Relaxed point defects in LaFTe (P63/mmc)

Each is one defect in a periodic cell, named by the atoms that it adds and removes. Nearby atoms may have rearranged, and its site needn't be the most stable one. Unless it was free, the lattice is the bulk crystal's, which may come from another functional.

La in place of one F atom (F15La17Te16, charge +1, atomic moments summing to 1.8 μB), loosely relaxed in r2SCAN+rVV10:
48
Lattice="10.7323 -3.7178 0 2.1465 11.1533 0 6.4394 3.7178 9.021" pbc="T T T"
Te 4.282 0.171 0.07
Te 10.857 3.64 0.071
Te 2.025 3.651 0.108
F 8.567 4.948 2.119
F 6.431 8.662 2.11
F 6.487 1.268 2.222
La 8.589 2.481 2.228
F 4.257 4.942 2.217
F 12.938 4.992 2.223
La 6.414 6.178 2.176
La 10.733 6.204 2.166
F 10.701 8.652 2.23
La 4.32 9.93 2.227
La 8.586 9.9 2.155
La 10.702 -1.252 2.278
F 2.131 1.238 2.334
F 10.715 1.228 2.326
La 4.28 2.487 2.298
La 12.885 2.477 2.287
Te 8.471 7.366 4.338
Te 6.432 3.724 4.448
Te 10.729 3.867 4.375
Te 4.305 7.435 4.448
Te 6.585 11.062 4.373
Te 12.834 -0.016 4.613
Te 12.887 7.498 4.575
Te 10.773 11.107 4.579
La 15.037 1.248 6.727
La 10.761 1.868 6.748
F 8.512 2.602 6.727
F 12.993 2.641 6.735
La 8.489 4.983 6.72
La 12.896 5.035 6.719
F 10.644 6.054 6.723
F 15.096 6.07 6.736
F 6.405 6.177 6.732
La 10.188 8.36 6.732
La 15.589 8.384 6.708
La 6.414 8.579 6.738
F 8.42 9.908 6.742
La 12.861 9.907 6.734
F 17.37 9.933 6.729
La 8.662 12.368 6.739
Te 12.858 7.495 8.887
Te 10.788 11.127 8.894
Te 14.99 11.124 8.853
Te 6.442 3.727 9.018
Te 15.028 3.711 9.018

La in place of one F atom (F15La17Te16, charge -1, atomic moments summing to 0.6 μB), loosely relaxed in r2SCAN+rVV10:
48
Lattice="10.7323 -3.7178 0 2.1465 11.1533 0 6.4394 3.7178 9.021" pbc="T T T"
Te 4.269 0.067 0.003
Te 4.348 7.431 0.002
Te 6.412 3.722 0.066
Te 8.571 7.456 0.064
La 10.694 -1.234 2.123
F 2.126 1.25 2.246
F 6.395 1.228 2.217
F 10.737 1.224 2.222
La 4.3 2.486 2.246
La 8.589 2.501 2.189
La 12.892 2.498 2.203
F 12.896 4.932 2.181
F 4.317 4.979 2.207
F 8.589 4.959 2.246
La 10.711 6.187 2.205
F 10.736 8.684 2.24
La 4.3 9.918 2.217
La 8.556 9.919 2.239
La 6.443 6.204 2.303
F 6.434 8.685 2.259
Te 8.397 0.123 4.359
Te 13.076 0.162 4.384
Te 12.854 7.177 4.351
Te 6.442 3.724 4.493
Te 10.738 3.685 4.486
Te 4.306 7.436 4.494
Te 8.615 7.451 4.515
Te 6.386 11.174 4.523
La 12.904 9.882 5.596
La 8.583 4.931 6.701
La 12.895 4.959 6.738
F 6.449 6.198 6.74
La 6.442 8.682 6.705
La 8.572 12.393 6.724
La 15.054 1.237 6.758
F 8.559 2.474 6.753
F 12.933 2.495 6.774
F 10.747 6.137 6.764
F 14.997 6.168 6.771
F 8.58 9.943 6.762
F 17.184 9.955 6.778
La 10.785 1.355 6.986
La 10.678 8.575 7.025
La 15.056 8.652 7.099
Te 6.446 3.697 8.981
Te 15.009 3.727 8.981
Te 8.531 7.396 9.002
Te 17.242 7.388 9.016

La in place of one Te atom (F16La17Te15, charge +1, atomic moments summing to 1.9 μB), loosely relaxed in r2SCAN+rVV10:
48
Lattice="10.7323 -3.7178 0 2.1465 11.1533 0 6.4394 3.7178 9.021" pbc="T T T"
Te 2.164 3.702 0
Te 6.472 3.702 0.001
Te 10.823 3.909 0.024
Te 8.514 7.422 0.013
La 11.673 7.415 0
F 10.913 8.486 2.144
F 6.491 1.189 2.203
F 10.767 1.287 2.197
La 8.616 2.439 2.211
La 4.338 2.474 2.236
La 12.912 2.501 2.215
La 6.435 6.209 2.244
F 6.451 8.702 2.242
La 8.576 9.899 2.245
La 4.263 9.963 2.21
La 10.851 -1.208 2.345
F 2.2 1.238 2.255
F 8.571 4.913 2.297
F 4.302 4.975 2.258
F 12.872 5 2.266
La 10.659 6.051 2.735
Te 6.505 3.696 4.425
Te 4.312 7.604 4.433
Te 10.782 11.088 4.45
Te 12.886 -0.033 4.486
Te 6.442 11.179 4.523
Te 10.75 3.563 4.573
Te 12.948 7.442 4.587
Te 8.528 7.492 4.563
La 14.997 1.403 6.297
La 8.699 12.345 6.604
F 8.624 2.479 6.742
F 12.878 2.506 6.73
F 6.463 6.193 6.728
F 10.738 6.17 6.744
La 10.742 1.203 6.793
La 8.567 4.931 6.773
La 12.889 4.961 6.798
La 6.467 8.709 6.808
La 10.755 8.658 6.789
La 15.051 8.68 6.793
F 8.612 9.902 6.769
F 12.896 9.903 6.778
F 15.075 6.187 6.86
F 17.371 10.091 6.869
Te 15.114 3.52 8.987
Te 10.731 3.72 9.008
Te 10.727 11.174 9.011

La in place of one Te atom (F16La17Te15, charge +3), relaxed in r2SCAN+rVV10:
48
Lattice="10.7323 -3.7178 0 2.1465 11.1533 0 6.4394 3.7178 9.021" pbc="T T T"
Te 10.88 3.904 0.026
La 12.182 6.955 0.029
Te 8.851 7.46 0.036
F 1.063 0.597 1.266
F 11.318 8.265 1.898
F 12.804 5.65 1.97
F 6.538 1.248 2.194
F 10.794 1.326 2.213
La 12.939 2.44 2.202
La 8.647 2.499 2.182
La 4.51 2.588 2.165
F 4.343 5.03 2.191
La 6.48 6.234 2.183
F 6.541 8.677 2.206
La 8.569 9.984 2.19
La 10.804 -1.119 2.3
F 8.598 4.964 2.272
La 4.435 9.896 2.336
La 10.542 6.124 2.919
Te 12.954 -0.092 4.406
Te 6.55 3.785 4.419
Te 6.383 11.285 4.407
Te 8.713 -0.052 4.453
Te 4.304 7.542 4.455
Te 10.746 3.529 4.622
Te 8.419 7.542 4.626
Te 12.983 7.514 4.619
La 14.93 1.408 6.396
La 8.646 12.197 6.37
La 8.632 4.999 6.742
F 10.767 6.223 6.745
F 8.665 9.864 6.746
F 12.886 2.544 6.759
La 12.897 5.023 6.814
F 15.079 6.264 6.807
La 10.81 8.666 6.822
La 15.098 8.71 6.806
La 6.444 8.877 6.816
F 12.971 9.943 6.84
La 10.905 1.151 6.867
F 17.574 10.144 6.907
F 7.577 2.895 7.51
F 6.297 5.063 7.597
Te 10.676 3.744 9.002
Te 15.129 3.671 8.977
Te 8.587 7.388 9.02
Te 12.978 7.492 8.997
Te 10.707 11.274 8.978

La in place of one Te atom (F16La17Te15, charge +5), loosely relaxed in r2SCAN+rVV10:
48
Lattice="10.7323 -3.7178 0 2.1465 11.1533 0 6.4394 3.7178 9.021" pbc="T T T"
Te 2.17 3.627 0.009
Te 10.898 3.944 0.043
Te 8.803 7.431 0.014
La 12.089 7.354 0.007
F 1.054 0.731 1.293
F 12.759 5.872 1.771
La 12.945 2.378 2.148
F 11.167 8.326 2.054
F 6.555 1.181 2.175
F 10.789 1.306 2.212
La 8.64 2.478 2.178
La 4.539 2.558 2.174
F 4.354 4.995 2.215
La 6.479 6.221 2.192
F 6.534 8.681 2.208
La 8.604 9.924 2.21
F 8.6 4.949 2.287
La 4.4 9.929 2.258
La 10.778 -1.093 2.432
La 10.565 6.065 2.889
Te 12.968 -0.151 4.423
Te 6.571 3.717 4.4
Te 4.282 7.595 4.394
Te 6.402 11.226 4.432
Te 8.671 -0.019 4.511
Te 10.772 3.495 4.608
Te 8.435 7.503 4.644
Te 12.997 7.465 4.614
La 14.939 1.417 6.226
La 8.635 12.249 6.466
F 12.901 2.495 6.728
La 8.69 4.955 6.74
F 10.784 6.187 6.726
La 12.922 4.989 6.808
La 15.054 8.646 6.826
La 10.798 8.65 6.815
F 8.623 9.89 6.769
F 12.963 9.903 6.828
La 10.911 1.107 6.876
F 15.105 6.199 6.861
La 6.476 8.842 6.889
F 17.636 10.244 6.956
F 6.353 5.249 7.333
F 7.512 2.952 7.663
Te 15.161 3.527 8.976
Te 10.724 3.716 9.009
Te 12.97 7.45 9.005
Te 10.73 11.242 8.988

La in place of one Te atom (F16La17Te15, charge +2, atomic moments summing to 1.5 μB), loosely relaxed in r2SCAN+rVV10:
48
Lattice="10.7323 -3.7178 0 2.1465 11.1533 0 6.4394 3.7178 9.021" pbc="T T T"
Te 10.853 4.05 0.012
La 11.583 7.465 0.044
F 6.519 1.192 2.134
F 10.765 1.32 2.149
F 2.182 1.262 2.213
La 4.331 2.503 2.167
La 8.613 2.482 2.164
La 12.91 2.517 2.186
F 4.268 5.007 2.199
La 6.423 6.221 2.218
F 10.813 8.488 2.155
F 6.468 8.72 2.247
La 8.577 9.926 2.231
F 8.6 4.962 2.29
F 12.89 5.004 2.328
La 4.286 9.981 2.288
La 10.839 -1.185 2.366
La 10.665 6.054 2.855
Te 6.496 3.723 4.323
Te 8.637 -0.028 4.429
Te 12.874 -0.015 4.456
Te 4.388 7.613 4.484
Te 6.427 11.251 4.483
Te 10.778 3.507 4.561
Te 8.439 7.494 4.637
Te 12.951 7.481 4.595
La 14.938 1.383 6.257
La 8.675 12.352 6.494
F 12.866 2.52 6.717
La 8.752 4.939 6.673
F 10.818 6.209 6.716
F 8.644 9.978 6.738
La 10.711 1.234 6.805
F 8.483 2.547 6.823
La 12.925 4.974 6.801
La 10.771 8.696 6.786
La 15.02 8.728 6.771
La 6.474 8.925 6.82
F 12.879 9.952 6.772
F 15.067 6.261 6.863
F 17.469 10.16 6.869
F 6.502 4.667 7.38
Te 15.205 3.488 8.895
Te 8.539 7.408 8.926
Te 10.728 3.725 8.999
Te 12.917 7.462 9.001
Te 14.936 11.175 9.001
Te 10.691 11.254 9.007

La in place of one Te atom (F16La17Te15, charge +4, atomic moments summing to 0.5 μB), relaxed in r2SCAN+rVV10:
48
Lattice="10.7323 -3.7178 0 2.1465 11.1533 0 6.4394 3.7178 9.021" pbc="T T T"
Te 2.153 3.676 -0.001
Te 10.875 3.911 0.013
La 12.184 6.971 0.031
Te 8.855 7.459 0.021
F 1.072 0.599 1.263
F 11.319 8.255 1.907
F 12.807 5.634 1.962
F 6.538 1.243 2.198
F 10.795 1.32 2.212
La 12.925 2.448 2.194
La 8.645 2.5 2.191
La 4.515 2.602 2.171
F 4.335 5.038 2.192
La 6.478 6.234 2.188
F 6.538 8.68 2.205
La 8.573 9.979 2.182
La 10.807 -1.123 2.308
F 8.599 4.97 2.279
La 4.427 9.902 2.336
La 10.549 6.115 2.915
Te 8.712 -0.059 4.447
Te 12.953 -0.093 4.412
Te 6.538 3.782 4.41
Te 6.393 11.272 4.412
Te 4.306 7.548 4.456
Te 10.74 3.525 4.628
Te 8.408 7.541 4.641
Te 12.986 7.511 4.619
La 14.935 1.401 6.379
La 8.654 12.211 6.351
F 10.764 6.22 6.739
F 8.646 9.883 6.748
F 12.887 2.529 6.754
La 8.643 4.99 6.75
La 12.898 5.017 6.806
F 15.083 6.256 6.817
La 10.807 8.669 6.812
La 15.072 8.699 6.805
La 6.447 8.875 6.847
F 12.965 9.948 6.837
La 10.898 1.155 6.875
F 17.597 10.154 6.913
F 7.586 2.891 7.508
F 6.298 5.081 7.57
Te 15.126 3.66 8.98
Te 10.692 3.751 9.018
Te 12.976 7.493 9.002
Te 10.706 11.278 8.979
